Relaxed structures from a DFT study of one Pt atom on free-standing graphene with a six-atom hole (one ring) whose 6 rim atoms are replaced by N

They can include metastable forms and reference structures, such as a clean host or a free molecule. Learned potentials proposed many of the starting structures, and made any amorphous part.

A slab (C60N6Pt), relaxed in r2SCAN+rVV10:
67
Lattice="14.7285 0 0 -7.3642 12.7552 0 0 0 14" pbc="T T F"
C 3.621 0.73 0.031
C 6.135 0.7 0.03
C 8.613 0.702 0.031
C 11.129 0.737 0.032
N 2.454 1.404 0.033
C 4.892 1.401 0.031
C 7.373 1.405 0.031
C 9.854 1.403 0.032
N 12.286 1.412 0.033
N 0.012 2.828 0.033
C 2.451 2.751 0.032
C 4.904 2.819 0.032
C 7.374 2.826 0.032
C 9.844 2.819 0.033
C 12.294 2.754 0.033
C -1.154 3.493 0.033
C 1.175 3.496 0.033
C 3.67 3.516 0.032
C 6.141 3.534 0.032
C 8.605 3.533 0.033
C 11.077 3.517 0.033
C -1.206 4.927 0.034
C 1.235 4.93 0.033
C 3.688 4.946 0.032
C 11.068 4.942 0.034
C 6.147 4.953 0.032
C 8.605 4.951 0.033
C -2.436 5.65 0.034
C 0.014 5.647 0.034
C 2.464 5.655 0.033
C 4.918 5.667 0.032
C 7.375 5.667 0.032
C 9.837 5.658 0.033
C -2.44 7.072 0.034
C 0.016 7.076 0.035
C 2.475 7.079 0.033
C 4.929 7.095 0.032
C 7.378 7.09 0.032
C 9.835 7.08 0.033
C -3.671 7.787 0.033
C -1.213 7.786 0.035
C 1.243 7.789 0.035
C 3.705 7.799 0.033
C 6.161 7.823 0.031
C 8.604 7.801 0.031
C -3.68 9.211 0.032
C -1.217 9.208 0.034
C 1.248 9.21 0.034
C 3.72 9.226 0.033
C 8.577 9.222 0.031
C 6.204 9.258 0.032
C -4.898 9.945 0.031
C -2.452 9.918 0.033
C 0.015 9.916 0.034
C 2.485 9.925 0.034
N 7.398 9.919 0.033
C 4.936 9.989 0.032
N -4.912 11.316 0.031
C -2.477 11.338 0.031
C 0.012 11.337 0.032
C 2.499 11.342 0.033
N 4.938 11.34 0.033
Pt -6.903 11.972 0.034
C -3.745 12.018 0.031
C -1.233 12.041 0.031
C 1.252 12.043 0.032
C 3.773 12.015 0.033

A slab (C60N6Pt), relaxed in r2SCAN+rVV10:
67
Lattice="14.7285 0 0 -7.3642 12.7552 0 0 0 14" pbc="T T F"
C 3.613 0.741 7
C 6.122 0.709 7.002
C 8.59 0.708 7.002
C 11.072 0.724 7.001
N 2.454 1.418 7
C 4.881 1.413 7.001
C 7.355 1.417 7.002
C 9.828 1.412 7.002
N 12.267 1.397 7
N 0 2.821 7.001
C 2.451 2.759 7
C 4.895 2.83 7.001
C 7.36 2.837 7.002
C 9.827 2.829 7.002
C 12.291 2.759 7.001
C -1.167 3.494 7
C 1.168 3.492 7
C 3.663 3.528 7.001
C 6.131 3.546 7.001
C 8.594 3.544 7.002
C 11.069 3.518 7.002
C -1.221 4.931 7.001
C 1.221 4.93 7
C 11.056 4.947 7.001
C 3.676 4.955 7
C 6.135 4.965 7.001
C 8.591 4.965 7.001
C 0 5.65 7.001
C -2.45 5.656 7.001
C 2.451 5.66 7
C 4.904 5.676 7
C 7.363 5.68 7
C 9.823 5.672 7
C -2.459 7.082 7.001
C 0.001 7.079 7.001
C 2.46 7.086 7
C 4.913 7.102 6.999
C 7.364 7.108 6.999
C 9.814 7.099 6.999
C -3.688 7.804 7
C -1.229 7.792 7.001
C 1.227 7.793 7.001
C 3.691 7.81 6.999
C 6.141 7.828 6.999
C 8.584 7.829 6.999
C -3.7 9.229 6.999
C -1.231 9.212 7.001
C 1.231 9.214 7.001
C 3.705 9.24 7
C 6.194 9.263 6.999
C 8.53 9.269 6.998
C -2.469 9.929 7
C -0.004 9.921 7.002
C 2.463 9.928 7.001
N 7.363 9.94 6.998
C -4.915 10 6.998
C 4.926 9.995 6.999
N -4.909 11.34 6.998
C -2.482 11.345 7
C -0.008 11.342 7.002
C 2.465 11.345 7.001
N 4.902 11.36 7
C -3.751 12.018 6.999
C -1.243 12.049 7.002
C 3.708 12.033 7
C 1.225 12.051 7.002
Pt 6.467 12.754 7

A slab (C60N6Pt, net moment 1 μB), relaxed in r2SCAN+rVV10:
67
Lattice="14.7285 0 0 -7.3642 12.7552 0 0 0 14" pbc="T T F"
C 3.599 0.733 7
C 6.113 0.709 7
C 8.597 0.708 7.001
C 11.117 0.733 7.001
Pt 0.443 0.779 6.999
N 2.432 1.438 7.003
C 4.865 1.414 6.999
C 7.354 1.414 7
C 9.842 1.408 7
N 12.28 1.41 7.001
N 0.017 2.832 6.997
C 2.449 2.807 6.999
C 4.894 2.832 6.999
C 7.36 2.833 6.999
C 9.831 2.824 6.999
C 12.283 2.759 6.999
C -1.177 3.491 7
C 1.194 3.532 7
C 3.663 3.54 6.998
C 6.126 3.542 6.998
C 8.591 3.54 6.998
C 11.063 3.525 6.999
C -1.221 4.928 7.002
C 1.222 4.95 7.001
C 11.05 4.949 6.999
C 3.673 4.964 6.998
C 6.133 4.964 6.997
C 8.589 4.96 6.998
C -2.455 5.655 7.001
C -0.006 5.661 7.002
C 2.45 5.67 7
C 4.902 5.679 6.997
C 7.358 5.674 6.997
C 9.817 5.671 6.998
C -2.465 7.083 7.002
C -0.008 7.084 7.002
C 2.455 7.092 7.001
C 4.908 7.099 6.998
C 7.358 7.102 6.997
C 9.809 7.095 6.999
C -3.698 7.806 7
C -1.239 7.798 7.003
C 1.22 7.8 7.002
C 3.681 7.807 7
C 6.136 7.822 6.997
C 8.577 7.821 6.998
C -3.714 9.234 7.001
C -1.242 9.217 7.003
C 1.222 9.216 7.003
C 3.693 9.232 7.001
C 6.189 9.253 6.998
C 8.518 9.255 6.998
C -2.482 9.933 7.002
C -0.011 9.926 7.003
C 2.459 9.93 7.002
N 7.352 9.921 6.998
C -4.936 10.001 6.999
C 4.906 9.994 7
N -4.931 11.347 6.999
C -0.01 11.345 7.003
C 2.472 11.345 7.002
N 4.904 11.334 7.001
C -2.491 11.35 7.002
C -3.765 12.024 7.001
C 1.227 12.049 7.003
C 3.744 12.012 7.002
C -1.252 12.051 7.002
